Relaxed point defects in SbTe2Mg2Li3 (I-4m2)

Each is one defect in a periodic cell, named by the atoms that it adds and removes. Nearby atoms may have rearranged, and its site needn't be the most stable one. Unless it was free, the lattice is the bulk crystal's, which may come from another functional.

One interstitial H atom (HLi18Mg12Sb6Te12, charge +1), relaxed in r2SCAN:
49
Lattice="9.3103 -4.6551 0 2.3276 6.9827 -9.8097 6.9827 2.3276 9.8097" pbc="T T T"
Mg 6.972 4.66 -8.17
Li 9.246 2.37 -8.079
Te 4.689 4.637 -6.517
Te 9.242 4.67 -6.506
Li 4.665 2.287 -4.889
Li 9.309 2.328 -4.863
Li 13.964 2.33 -4.87
Te 2.302 2.326 -3.256
Te 6.981 2.335 -3.238
Te 11.636 2.304 -3.238
Te 7.004 6.998 -3.241
Li 9.246 -2.224 -1.783
Mg 16.215 4.713 -1.788
Mg 6.955 0.023 -1.653
Li 9.306 2.319 -1.658
Li 13.968 2.31 -1.663
Li 4.646 2.351 -1.669
Mg 11.659 4.623 -1.656
Mg 6.984 4.656 -1.653
Li 9.345 6.906 -1.731
Mg 11.635 -0.007 -1.642
Sb 9.394 -4.527 -0.011
Sb 4.612 0.004 -0.018
Sb 9.29 -0.027 0.018
Sb 13.966 0.004 0.001
Sb 9.325 4.668 0.01
Sb 14.001 4.661 -0.012
H 8.283 8.072 0.061
Li 11.647 0.001 1.649
Li 6.971 4.654 1.648
Li 2.386 -0.042 1.745
Li 6.935 0.017 1.653
Mg 4.644 2.339 1.652
Mg 9.309 2.325 1.678
Mg 13.974 2.322 1.66
Li 11.672 4.636 1.658
Mg 9.247 -2.212 1.839
Mg 9.354 6.874 1.789
Te 6.97 2.333 3.24
Te 11.645 2.324 3.243
Te 11.635 -2.345 3.258
Te 16.308 2.355 3.251
Li 6.968 0.044 4.891
Li 11.632 0.004 4.867
Li 6.984 4.657 4.867
Te 9.314 -0.064 6.508
Te 13.944 0.052 6.505
Mg 9.398 2.271 7.994
Li 11.632 -0.001 8.126

One interstitial H atom (HLi18Mg12Sb6Te12, charge -1), loosely relaxed in r2SCAN:
49
Lattice="9.3103 -4.6551 0 2.3276 6.9827 -9.8097 6.9827 2.3276 9.8097" pbc="T T T"
Mg 7.009 4.662 -8.161
Li 9.305 2.314 -8.098
Te 4.72 4.709 -6.531
Te 9.313 4.708 -6.536
Li 4.614 2.412 -4.855
Li 9.346 2.407 -4.863
Li 13.969 2.385 -4.875
Te 2.347 2.369 -3.222
Te 6.993 2.367 -3.232
Te 11.655 2.385 -3.213
Te 6.982 7.042 -3.225
Li 9.36 -2.296 -1.695
Mg 11.659 0.027 -1.659
Li 9.329 2.38 -1.655
Mg 6.977 4.71 -1.651
Li 9.342 7.035 -1.661
Mg 6.965 0.069 -1.596
Li 4.63 2.372 -1.627
Li 13.961 2.369 -1.591
Mg 11.684 4.709 -1.593
Mg 16.258 4.64 -1.518
Sb 9.341 -4.602 0.03
Sb 4.649 0.056 0.049
Sb 9.311 0.056 0.011
Sb 13.974 0.056 -0.001
Sb 9.31 4.713 0.009
Sb 13.958 4.58 0.145
Mg 9.293 -2.278 1.674
Li 2.358 0.063 1.685
Li 6.951 0.053 1.69
Li 11.602 0.074 1.666
Mg 4.632 2.442 1.717
Mg 9.243 2.388 1.652
Li 11.662 4.639 1.711
Li 7.014 4.727 1.669
Mg 9.402 7.037 1.671
Mg 13.96 1.958 2.181
Te 11.591 -2.29 3.27
H 13.94 0.402 3.334
Te 6.966 2.357 3.273
Te 11.439 2.435 3.339
Te 16.489 2.427 3.342
Li 12.469 0.11 4.469
Li 15.397 0.109 4.452
Li 7.033 0.05 4.957
Te 9.32 0.017 6.607
Te 13.94 0.004 6.777
Mg 9.337 2.366 8.139
Li 11.588 -0.007 8.217
